Relaxed structures: BeAl2Te4

One point defect at a time was put into BeAl2Te4: Be vacancy; Al vacancy (site 2 of 2); Xe interstitial. The perfect cell has 35 atoms. Its lattice was held, and the atoms relaxed.

BeAl2Te4 (I-4), relaxed in r2SCAN+D3(BJ):
{"group": "I-4", "cell": {"a": 5.841, "c": 11.717}, "sites": [["Al", "2b", 0, 0, 0.5], ["Al", "2c", 0, 0.5, 0.25], ["Be", "2a", 0, 0, 0], ["Te", "8g", 0.2229, 0.7472, 0.8728]]}

A neutral Be vacancy in BeAl2Te4 (I-4), 35-atom cell, relaxed in r2SCAN:
{"group": "I-4", "cell": {"a": 13.155, "c": 11.807}, "sites": [["Al", "2a", 0, 0, 0], ["Al", "2d", 0, 0.5, 0.75], ["Al", "8g", 0.0993, 0.6973, 0.5059], ["Al", "8g", 0.1033, 0.1996, 0.2517], ["Be", "8g", 0.1024, 0.7012, 0.0001], ["Te", "8g", 0.0408, 0.3367, 0.8707], ["Te", "8g", 0.0418, 0.8533, 0.6245], ["Te", "8g", 0.0547, 0.3612, 0.3751], ["Te", "8g", 0.0583, 0.8456, 0.1275], ["Te", "8g", 0.2392, 0.2504, 0.6241]]}

A neutral Be vacancy in BeAl2Te4 (I-4), 35-atom cell, relaxed in PBEsol:
{"group": "I-4", "cell": {"a": 12.996, "c": 11.66}, "sites": [["Al", "2a", 0, 0, 0], ["Al", "2d", 0, 0.5, 0.75], ["Al", "8g", 0.0993, 0.697, 0.5058], ["Al", "8g", 0.1033, 0.1988, 0.2531], ["Be", "8g", 0.1019, 0.7015, 0.9999], ["Te", "8g", 0.0376, 0.8564, 0.6217], ["Te", "8g", 0.0414, 0.332, 0.8678], ["Te", "8g", 0.0547, 0.3654, 0.3732], ["Te", "8g", 0.0621, 0.8459, 0.13], ["Te", "8g", 0.2355, 0.2506, 0.6263]]}

A neutral Be vacancy in BeAl2Te4 (I-4), 35-atom cell, relaxed in r2SCAN+D3(BJ):
{"group": "I-4", "cell": {"a": 13.062, "c": 11.717}, "sites": [["Al", "2a", 0, 0, 0], ["Al", "2c", 0, 0.5, 0.25], ["Al", "8g", 0.0993, 0.1974, 0.7556], ["Al", "8g", 0.1031, 0.6992, 0.5024], ["Be", "8g", 0.1021, 0.2012, 0.25], ["Te", "8g", 0.0402, 0.3545, 0.8734], ["Te", "8g", 0.0414, 0.8353, 0.1197], ["Te", "8g", 0.0545, 0.8626, 0.6243], ["Te", "8g", 0.0595, 0.3458, 0.3784], ["Te", "8g", 0.2382, 0.7506, 0.8751]]}

A neutral Al vacancy (site 2 of 2) in BeAl2Te4 (I-4), 35-atom cell, spin-polarized, relaxed in r2SCAN:
{"group": "I-4", "cell": {"a": 13.155, "c": 11.807}, "sites": [["Al", "2d", 0, 0.5, 0.75], ["Al", "8g", 0.0982, 0.2001, 0.2433], ["Al", "8g", 0.1004, 0.6916, 0.9958], ["Be", "2c", 0, 0.5, 0.25], ["Be", "8g", 0.1, 0.1944, 0.7577], ["Te", "8g", 0.0321, 0.8834, 0.6359], ["Te", "8g", 0.0359, 0.3515, 0.3751], ["Te", "8g", 0.0552, 0.8534, 0.112], ["Te", "8g", 0.0641, 0.3473, 0.8757], ["Te", "8g", 0.2396, 0.7593, 0.374]]}

A neutral Al vacancy (site 2 of 2) in BeAl2Te4 (I-4), 35-atom cell, spin-polarized, relaxed in PBEsol:
{"group": "I-4", "cell": {"a": 12.996, "c": 11.66}, "sites": [["Al", "2d", 0, 0.5, 0.75], ["Al", "8g", 0.0989, 0.1997, 0.2443], ["Al", "8g", 0.099, 0.6916, 0.9957], ["Be", "2c", 0, 0.5, 0.25], ["Be", "8g", 0.0997, 0.1945, 0.7563], ["Te", "8g", 0.0315, 0.8823, 0.6312], ["Te", "8g", 0.0322, 0.3516, 0.3769], ["Te", "8g", 0.0548, 0.8575, 0.1109], ["Te", "8g", 0.0693, 0.3473, 0.877], ["Te", "8g", 0.2365, 0.7592, 0.3765]]}

A neutral Al vacancy (site 2 of 2) in BeAl2Te4 (I-4), 35-atom cell, spin-polarized, relaxed in r2SCAN+D3(BJ):
{"group": "I-4", "cell": {"a": 13.062, "c": 11.717}, "sites": [["Al", "2d", 0, 0.5, 0.75], ["Al", "8g", 0.0986, 0.1998, 0.244], ["Al", "8g", 0.0996, 0.6918, 0.9958], ["Be", "2c", 0, 0.5, 0.25], ["Be", "8g", 0.0999, 0.1946, 0.7568], ["Te", "8g", 0.0323, 0.882, 0.6333], ["Te", "8g", 0.0348, 0.3513, 0.376], ["Te", "8g", 0.0548, 0.8548, 0.112], ["Te", "8g", 0.0662, 0.3475, 0.8761], ["Te", "8g", 0.2388, 0.759, 0.3752]]}

A neutral Xe interstitial in BeAl2Te4 (I-4), 35-atom cell, relaxed in r2SCAN:
36
Lattice="2.9416 -8.8249 -5.9036 -2.9416 8.8249 -5.9036 8.8249 2.9416 5.9036" pbc="T T T"
Al 3.214 0.556 -8.464
Te 2.342 3.019 -7.981
Te 1.695 -1.37 -7.342
Te 5.028 1.34 -6.809
Xe 0.677 5.333 -6.643
Be 3.033 -2.939 -5.914
Al 0.018 0.006 -5.866
Be 3.307 2.682 -5.767
Al 6.271 -0.437 -5.515
Al -1.274 7.259 -4.893
Te 4.084 -7.523 -4.791
Te 1.662 -4.405 -4.442
Te 4.303 4.443 -4.357
Te 1.553 1.517 -4.349
Te 7.65 1.569 -4.346
Te 4.452 -1.822 -4.219
Te 1.346 7.713 -4.226
Al 6.158 -3.464 -3.022
Al -0.125 3.077 -3.023
Al 5.951 3.027 -2.869
Te 9.975 -4.406 -1.731
Te 4.407 1.277 -1.679
Te 1.17 -1.127 -1.598
Te 1.448 4.6 -1.599
Te 7.564 4.606 -1.549
Te 4.5 7.072 -1.544
Te 7.111 -1.513 -1.428
Be 11.354 -5.749 -0.335
Al 2.862 2.849 -0.223
Be 6.048 5.896 -0.109
Al 8.793 -2.875 0.016
Be 5.698 -0.009 -0.031
Te 4.723 4.222 1.122
Te 7.188 1.389 1.393
Te 6.919 7.458 1.633
Al 8.797 -0.033 2.904

A neutral Xe interstitial in BeAl2Te4 (I-4), 35-atom cell, relaxed in PBEsol:
36
Lattice="2.906 -8.7181 -5.8302 -2.906 8.7181 -5.8302 8.7181 2.906 5.8302" pbc="T T T"
Al 3.202 0.562 -8.389
Te 2.283 2.988 -7.89
Te 1.681 -1.388 -7.323
Te 5.003 1.359 -6.723
Xe 0.678 5.278 -6.539
Be 2.998 -2.908 -5.866
Al 0.013 0.001 -5.833
Be 3.257 2.65 -5.689
Al 6.212 -0.458 -5.425
Te 3.991 -7.43 -4.682
Al -1.24 7.165 -4.739
Te 1.699 -4.381 -4.383
Te 1.585 1.439 -4.284
Te 4.176 4.438 -4.3
Te 7.553 1.543 -4.247
Te 1.403 7.585 -4.159
Te 4.338 -1.777 -4.15
Al 6.081 -3.389 -2.973
Al -0.117 3.007 -2.991
Al 5.829 3.016 -2.824
Te 9.819 -4.406 -1.741
Te 4.311 1.224 -1.671
Te 1.46 4.571 -1.615
Te 7.498 4.601 -1.58
Te 4.415 6.948 -1.566
Te 1.19 -1.091 -1.546
Te 7.061 -1.41 -1.448
Be 11.182 -5.711 -0.305
Al 2.81 2.813 -0.196
Be 5.977 5.822 -0.129
Al 8.688 -2.837 0.003
Be 5.637 0 -0.033
Te 4.698 4.158 1.123
Te 7.075 1.401 1.397
Te 6.803 7.356 1.614
Al 8.719 -0.029 2.868

A neutral Xe interstitial in BeAl2Te4 (I-4), 35-atom cell, relaxed in r2SCAN+D3(BJ):
36
Lattice="2.9207 -8.7622 -5.8586 -2.9207 8.7622 -5.8586 8.7622 2.9207 5.8586" pbc="T T T"
Al 3.194 0.554 -8.417
Te 2.325 3.003 -7.931
Te 1.678 -1.372 -7.307
Te 5.001 1.337 -6.764
Xe 0.671 5.278 -6.576
Be 3.009 -2.918 -5.875
Al 0.013 0.005 -5.832
Be 3.283 2.665 -5.724
Al 6.226 -0.44 -5.463
Al -1.262 7.197 -4.825
Te 4.044 -7.465 -4.742
Te 1.669 -4.385 -4.402
Te 1.558 1.489 -4.315
Te 7.591 1.552 -4.293
Te 4.247 4.432 -4.324
Te 4.396 -1.796 -4.176
Te 1.359 7.641 -4.189
Al 6.114 -3.424 -2.997
Al -0.119 3.044 -3.001
Al 5.894 3.019 -2.846
Te 9.896 -4.392 -1.727
Te 4.364 1.26 -1.674
Te 1.181 -1.119 -1.577
Te 1.448 4.578 -1.599
Te 7.522 4.593 -1.555
Te 4.454 7.014 -1.544
Te 7.076 -1.473 -1.429
Be 11.268 -5.723 -0.326
Al 2.838 2.83 -0.218
Be 6.007 5.857 -0.116
Al 8.734 -2.853 0.013
Be 5.659 -0.007 -0.031
Te 4.698 4.191 1.116
Te 7.129 1.389 1.392
Te 6.861 7.403 1.628
Al 8.743 -0.033 2.883
